Relaxed surfaces of Sc2CoSbI2 (P3m1)

Miller indices refer to the conventional cell with roughly a = 4.2 Å, c = 10.2 Å. A slab's termination, or an adsorbate's site, needn't be the most stable one. Unless it was free, the lattice is the bulk crystal's, which may come from another functional.

A (0001) slab (2 Co, 4 I, 2 Sb and 4 Sc atoms), relaxed in r2SCAN+rVV10 with the first 4 atoms held:
12
Lattice="4.2581 0 0 -2.1291 3.6876 0 0 0 32.0713" pbc="T T F"
Sc 0 0 12.564
I 0 2.458 14.313
I 0 0 17.758
Sc 0 2.458 19.502
I 0 0 7.444
Sc 0 2.458 9.194
Co 0 0 10.194
Sb 2.129 1.229 10.871
Co 0 0 20.5
Sb 2.129 1.229 21.179
Sc 0 0 22.874
I 0 2.458 24.622

A (11-20) slab (6 Co, 12 I, 6 Sb and 12 Sc atoms), relaxed in r2SCAN+rVV10 with the first 12 atoms held:
36
Lattice="7.3753 0 0 0 10.3078 0 0 0 25.5453" pbc="T T F"
I 3.688 1.754 11.708
Sc 6.146 3.499 11.708
Co 3.688 4.497 11.708
Sb 1.229 5.176 11.708
Sc 3.688 6.869 11.708
I 6.146 8.618 11.708
I 0 1.754 13.837
Sc 2.458 3.499 13.837
Co 0 4.497 13.837
Sb 4.917 5.176 13.837
Sc 0 6.869 13.837
I 2.458 8.618 13.837
I 3.892 1.975 6.901
Sb 1.178 5.171 7.292
I 5.864 8.376 7.268
Sc 6.168 3.604 7.56
Co 3.65 4.44 7.642
Sc 3.503 6.793 7.782
Sc 7.37 6.894 9.446
I 0.023 1.762 9.497
Sc 2.479 3.543 9.516
Co 7.357 4.517 9.583
Sb 4.938 5.193 9.646
I 2.374 8.702 9.662
Sb 1.25 5.193 15.899
I 6.062 8.702 15.883
I 3.711 1.762 16.049
Sc 6.166 3.543 16.029
Co 3.669 4.517 15.962
Sc 3.683 6.894 16.099
Sc 7.191 6.793 17.764
Co 7.337 4.44 17.903
Sc 2.48 3.604 17.985
Sb 4.865 5.171 18.253
I 2.176 8.376 18.277
I 0.205 1.975 18.645

A (10-14) slab (5 Co, 10 I, 5 Sb and 10 Sc atoms), relaxed in r2SCAN+rVV10 with the first 19 atoms held:
30
Lattice="4.2581 0 0 0 17.9953 0 0 0 29.6792" pbc="T T F"
Sb 0 0.95 11.663
I 0 12.955 11.675
Sc 0 15.969 11.696
Co 2.129 17.549 11.81
Sc 2.129 0.912 13.755
I 2.129 3.929 13.78
I 2.129 9.932 13.787
Sc 2.129 12.947 13.809
Sb 2.129 15.922 13.775
Co 0 14.526 13.923
I 0 0.906 15.892
I 0 6.909 15.899
Sc 0 9.924 15.921
Sb 0 12.9 15.888
Sc 0 15.884 15.867
Co 2.129 11.503 16.035
Sb 2.129 9.877 18
Sc 2.129 12.862 17.979
I 2.129 15.879 18.005
I 0 0.998 7.493
Sc 2.129 0.966 9.486
I 2.129 15.942 9.587
Co 0 2.615 9.717
Sb 2.129 3.905 9.653
Sc 0 3.889 11.657
Co 0 8.433 18.1
Sc 2.129 7.074 18.183
Sc 0 9.596 20.097
I 0 12.687 20.123
I 2.129 8.826 21.94

A (01-13) slab (5 Co, 10 I, 5 Sb and 10 Sc atoms), relaxed in r2SCAN+rVV10 with the first 11 atoms held:
30
Lattice="4.2581 0 0 -2.1291 15.1208 0 0 0 27.1324" pbc="T T F"
I 0 1.196 11.634
Co 2.129 5.764 12.141
I 2.129 12.17 12.478
Sc 0 10.078 12.919
Sb 2.129 8.025 13.32
Sc 0 5.983 13.709
I 2.129 3.894 14.147
Co 0 8.462 14.655
I 0 14.868 14.992
Sc 2.129 12.776 15.433
Sb 0 10.723 15.834
I 2.129 6.802 7.413
Sc 0 4.719 7.999
Sb 2.129 2.671 8.14
Sc 0 0.71 8.74
I 0 13.805 8.898
Co 0 3.053 9.639
I 0 9.478 9.961
Sc 2.129 7.394 10.405
Sb 0 5.334 10.829
Sc 2.129 3.279 11.165
Sc 2.129 8.688 16.236
I 0 6.603 16.681
Co 2.129 11.164 17.155
Sc 2.129 0.28 17.863
I 0 2.308 18.053
Sb 2.129 13.431 18.402
Sc 0 11.458 18.677
I 2.129 9.393 19.266
Co 0 13.841 19.484
